Relaxed structures: Fm-3m Cu(111) on P-3m1 ZrTe2(0001)

7 cells of Cu(111) on 3 of ZrTe2(0001), with [2-31] along [1-100]; the film is strained by +3.5% and +3.5% in the plane and −2.3% along its normal. The learned potential PET-MAD placed the film on the substrate, for up to three pairs of terminations. DFT then relaxed up to 6 Å on each side of the interface, with the rest of the substrate held and the rest of the film rigid, and the same atoms of each slab alone.

The interface (Cu42Te12Zr6), relaxed in r2SCAN+rVV10:
60
Lattice="0 6.9083 0 -5.9828 -3.4541 0 0 0 35.84" pbc="T T F"
Te -2.001 1.147 6.593
Te -3.995 4.601 6.593
Te -0.006 4.601 6.593
Zr -4.002 -0.015 8.361
Zr -2.007 3.439 8.361
Zr -0.013 6.893 8.361
Te -2.006 -1.155 10.123
Te -4 2.299 10.123
Te -0.012 2.299 10.123
Te -4.001 -2.306 13.338
Te -1.998 1.142 13.335
Te -0.01 4.591 13.336
Zr -3.993 -0.006 15.071
Zr -2.009 3.439 15.067
Zr -0.005 6.89 15.069
Te -0.008 2.29 16.828
Te -3.998 2.29 16.945
Te -2.003 5.742 16.934
Cu -3.454 -0.702 19.292
Cu -0.908 -0.195 19.294
Cu -5.149 1.289 19.328
Cu -2.616 1.792 19.328
Cu -0.039 2.272 19.342
Cu -4.32 3.734 19.325
Cu -1.74 4.257 19.294
Cu -5.746 -2.678 21.292
Cu -4.862 -0.198 21.292
Cu -2.321 0.306 21.291
Cu -4.026 2.272 21.336
Cu -1.469 2.78 21.292
Cu -3.177 4.731 21.289
Cu -0.597 5.231 21.291
Cu -4.593 -1.679 23.296
Cu -3.732 0.786 23.307
Cu -1.172 1.29 23.297
Cu -5.45 2.766 23.308
Cu -2.877 3.262 23.307
Cu -0.311 3.749 23.298
Cu -2.026 5.726 23.286
Cu -3.449 -0.685 25.304
Cu -0.885 -0.192 25.304
Cu -5.158 1.289 25.304
Cu -2.594 1.782 25.304
Cu -0.03 2.276 25.304
Cu -4.303 3.756 25.304
Cu -1.74 4.249 25.304
Cu -5.721 -2.659 27.295
Cu -4.867 -0.191 27.295
Cu -2.303 0.302 27.295
Cu -4.012 2.276 27.295
Cu -1.448 2.769 27.295
Cu -3.157 4.743 27.295
Cu -0.593 5.237 27.295
Cu -4.583 -1.672 29.27
Cu -3.728 0.796 29.27
Cu -1.164 1.289 29.27
Cu -5.438 2.769 29.27
Cu -2.873 3.263 29.27
Cu -0.309 3.756 29.27
Cu -2.019 5.73 29.27

The strained slab of Fm-3m Cu(111) alone (Cu42), relaxed in r2SCAN+rVV10:
42
Lattice="0 6.9083 0 -5.9828 -3.4541 0 0 0 23.04" pbc="T T F"
Cu -3.46 -0.689 6.561
Cu -0.896 -0.196 6.561
Cu -5.169 1.285 6.561
Cu -2.605 1.778 6.561
Cu -0.041 2.272 6.561
Cu -4.315 3.752 6.561
Cu -1.751 4.245 6.561
Cu -5.74 -2.662 8.535
Cu -4.885 -0.195 8.535
Cu -2.321 0.299 8.535
Cu -4.03 2.273 8.535
Cu -1.466 2.766 8.535
Cu -3.176 4.74 8.535
Cu -0.612 5.233 8.535
Cu -4.601 -1.673 10.524
Cu -3.746 0.794 10.524
Cu -1.182 1.288 10.524
Cu -5.455 2.768 10.524
Cu -2.892 3.261 10.524
Cu -0.327 3.755 10.524
Cu -2.037 5.729 10.524
Cu -3.462 -0.685 12.514
Cu -0.898 -0.192 12.514
Cu -5.171 1.289 12.514
Cu -2.607 1.782 12.514
Cu -0.043 2.275 12.514
Cu -4.317 3.756 12.514
Cu -1.753 4.249 12.514
Cu -5.735 -2.659 14.504
Cu -4.88 -0.191 14.504
Cu -2.316 0.302 14.504
Cu -4.025 2.276 14.504
Cu -1.461 2.769 14.504
Cu -3.171 4.743 14.504
Cu -0.607 5.237 14.504
Cu -4.596 -1.672 16.479
Cu -3.741 0.795 16.479
Cu -1.177 1.289 16.479
Cu -5.451 2.769 16.479
Cu -2.887 3.263 16.479
Cu -0.323 3.756 16.479
Cu -2.032 5.73 16.479
